Relaxed crystal structures

ThNiP (I41md), relaxed in r2SCAN:
{"group": "I4_1md", "cell": {"a": 4.005, "c": 13.684}, "sites": [["Th", "4a", 0, 0, 0], ["Ni", "4a", 0, 0, 0.5869], ["P", "4a", 0, 0, 0.4184]]}

ThNiP (P63/mmc), relaxed in r2SCAN:
{"group": "P6_3/mmc", "cell": {"a": 3.951, "c": 8.15}, "sites": [["Th", "2a", 0, 0, 0], ["Ni", "2c", "1/3", "2/3", 0.25], ["P", "2d", "1/3", "2/3", 0.75]]}

ThCoP (P63/mmc), no spin, relaxed in r2SCAN:
{"group": "P6_3/mmc", "cell": {"a": 3.962, "c": 7.944}, "sites": [["Th", "2a", 0, 0, 0], ["Co", "2c", "1/3", "2/3", 0.25], ["P", "2d", "1/3", "2/3", 0.75]]}

ThNiP (P-6m2), relaxed in r2SCAN:
{"group": "P-6m2", "cell": {"a": 3.968, "c": 4.046}, "sites": [["Th", "1a", 0, 0, 0], ["Ni", "1d", "1/3", "2/3", 0.5], ["P", "1f", "2/3", "1/3", 0.5]]}

NiThS (P63/mmc), relaxed in r2SCAN:
{"group": "P6_3/mmc", "cell": {"a": 3.854, "c": 8.27}, "sites": [["Th", "2a", 0, 0, 0], ["Ni", "2c", "1/3", "2/3", 0.25], ["S", "2d", "1/3", "2/3", 0.75]]}

ThNiSn (Pnma), no spin, relaxed in r2SCAN:
{"group": "Pnma", "cell": {"a": 7.526, "b": 4.554, "c": 7.669}, "sites": [["Th", "4c", 0.0213, 0.25, 0.3005], ["Ni", "4c", 0.3005, 0.25, 0.5822], ["Sn", "4c", 0.1879, 0.25, 0.9098]]}

ThNiP (P63/mmc), relaxed in r2SCAN:
{"group": "P6_3/mmc", "cell": {"a": 3.95, "c": 16.273}, "sites": [["Th", "2a", 0, 0, 0], ["Th", "2b", 0, 0, 0.25], ["Ni", "4f", "1/3", "2/3", 0.1197], ["P", "4f", "1/3", "2/3", 0.6287]]}

ThNiSi (P63/mmc), no spin, relaxed in r2SCAN:
{"group": "P6_3/mmc", "cell": {"a": 4.086, "c": 16.133}, "sites": [["Th", "2a", 0, 0, 0], ["Th", "2b", 0, 0, 0.25], ["Ni", "4f", "1/3", "2/3", 0.122], ["Si", "4f", "1/3", "2/3", 0.6257]]}

ThNiP (P4/nmm), relaxed in r2SCAN:
{"group": "P4/nmm", "origin": 2, "cell": {"a": 4.114, "c": 6.491}, "sites": [["Th", "2c", 0.25, 0.25, 0.6876], ["Ni", "2a", 0.75, 0.25, 0], ["P", "2c", 0.25, 0.25, 0.206]]}

ThNiP (Immm), relaxed in r2SCAN:
{"group": "Immm", "cell": {"a": 3.918, "b": 6.998, "c": 8.107}, "sites": [["Th", "4j", 0.5, 0, 0.2433], ["Ni", "4g", 0, 0.1794, 0], ["P", "4h", 0, 0.177, 0.5]]}

NiThSe (P63/mmc), relaxed in r2SCAN:
{"group": "P6_3/mmc", "cell": {"a": 4.015, "c": 8.352}, "sites": [["Ni", "2c", "1/3", "2/3", 0.25], ["Th", "2a", 0, 0, 0], ["Se", "2d", "1/3", "2/3", 0.75]]}
